Relaxed crystal structures

CsCrCl3 (Pbcn), relaxed in r2SCAN+rVV10:
{"group": "Pbcn", "cell": {"a": 7.245, "b": 12.267, "c": 6.141}, "sites": [["Cs", "4c", 0, 0.3351, 0.25], ["Cr", "4a", 0, 0, 0], ["Cl", "4c", 0, 0.8466, 0.25], ["Cl", "8d", 0.2419, 0.0832, 0.2936]]}

NaCrBr3 (Pnma), relaxed in r2SCAN+rVV10:
{"group": "Pnma", "cell": {"a": 7.54, "b": 9.785, "c": 6.78}, "sites": [["Na", "4c", 0.1036, 0.25, 0.9595], ["Cr", "4b", 0, 0, 0.5], ["Br", "4c", 0.4681, 0.25, 0.1313], ["Br", "8d", 0.3251, 0.0595, 0.6918]]}

NaCrBr3 (Pnma), relaxed in HSE06+D3:
{"group": "Pnma", "cell": {"a": 7.549, "b": 9.655, "c": 6.675}, "sites": [["Na", "4c", 0.1088, 0.25, 0.9575], ["Cr", "4b", 0, 0, 0.5], ["Br", "4c", 0.4658, 0.25, 0.1378], ["Br", "8d", 0.3318, 0.0621, 0.6882]]}

PbCrO3 (Imma), relaxed in r2SCAN+rVV10:
{"group": "Imma", "cell": {"a": 5.46, "b": 7.542, "c": 5.494}, "sites": [["Pb", "4e", 0, 0.25, 0.491], ["Cr", "4a", 0, 0, 0], ["O", "4e", 0, 0.25, 0.9468], ["O", "8g", 0.25, 0.0321, 0.25]]}

La2FeCrO6 (P21/c), relaxed in r2SCAN+rVV10:
{"group": "P2_1/n", "cell": {"a": 5.518, "b": 5.508, "c": 7.784, "beta": 89.97}, "sites": [["La", "4e", 0.9945, 0.0271, 0.2499], ["Cr", "2c", 0.5, 0, 0.5], ["Fe", "2b", 0.5, 0, 0], ["O", "4e", 0.0713, 0.4889, 0.2473], ["O", "4e", 0.7224, 0.2832, 0.0379], ["O", "4e", 0.7164, 0.2784, 0.4622]]}

NaCrI3 (Pnma), relaxed in r2SCAN+rVV10:
{"group": "Pnma", "cell": {"a": 7.871, "b": 10.868, "c": 7.341}, "sites": [["Na", "4c", 0.099, 0.25, 0.9604], ["Cr", "4b", 0, 0, 0.5], ["I", "4c", 0.4719, 0.25, 0.1267], ["I", "8d", 0.3122, 0.0602, 0.6847]]}

NaCrIBr2 (Pnma), relaxed in r2SCAN+rVV10:
{"group": "Pnma", "cell": {"a": 7.64, "b": 10.411, "c": 6.851}, "sites": [["Na", "4c", 0.1012, 0.25, 0.9136], ["Cr", "4b", 0, 0, 0.5], ["I", "4c", 0.4694, 0.25, 0.1473], ["Br", "8d", 0.3266, 0.0622, 0.6974]]}

LiCrBr3 (R3c), relaxed in r2SCAN+rVV10:
{"group": "R3c", "cell": {"a": 6.635, "c": 18.286}, "sites": [["Li", "6a", 0, 0, 0], ["Cr", "6a", 0, 0, 0.1857], ["Br", "18b", 0.0242, 0.3421, 0.265]]}

KCrIBr2 (P4/mbm), relaxed in r2SCAN+rVV10:
{"group": "P4/mbm", "cell": {"a": 7.173, "c": 5.78}, "sites": [["K", "2c", 0, 0.5, 0.5], ["Cr", "2a", 0, 0, 0], ["I", "2b", 0, 0, 0.5], ["Br", "4g", 0.1872, 0.6872, 0]]}

CsCrICl2 (Fmmm), relaxed in r2SCAN+rVV10:
{"group": "Fmmm", "cell": {"a": 9.801, "b": 10.965, "c": 11.398}, "sites": [["Cs", "8f", 0.25, 0.25, 0.25], ["Cr", "4a", 0, 0, 0], ["Cr", "4b", 0, 0, 0.5], ["I", "8i", 0, 0, 0.2389], ["Cl", "8g", 0.2461, 0, 0], ["Cl", "8h", 0, 0.2822, 0]]}

NaCrBr3 (P-1), relaxed in r2SCAN+rVV10:
{"group": "P-1", "cell": {"a": 7.975, "b": 7.422, "c": 7.457, "alpha": 54.48, "beta": 51.64, "gamma": 56.16}, "sites": [["Na", "2i", 0.3532, 0.3512, 0.3461], ["Cr", "2i", 0.1602, 0.1654, 0.1622], ["Br", "2i", 0.5848, 0.9321, 0.2214], ["Br", "2i", 0.2291, 0.5526, 0.9489], ["Br", "2i", 0.9472, 0.2103, 0.5773]]}

NaCrBr3 (C2/c), relaxed in r2SCAN+rVV10:
{"group": "C2/c", "cell": {"a": 3.929, "b": 13.085, "c": 9.702, "beta": 88.35}, "sites": [["Na", "4e", 0, 0.2573, 0.25], ["Cr", "4a", 0, 0, 0], ["Br", "4e", 0, 0.924, 0.25], ["Br", "8f", 0.4459, 0.133, 0.0605]]}
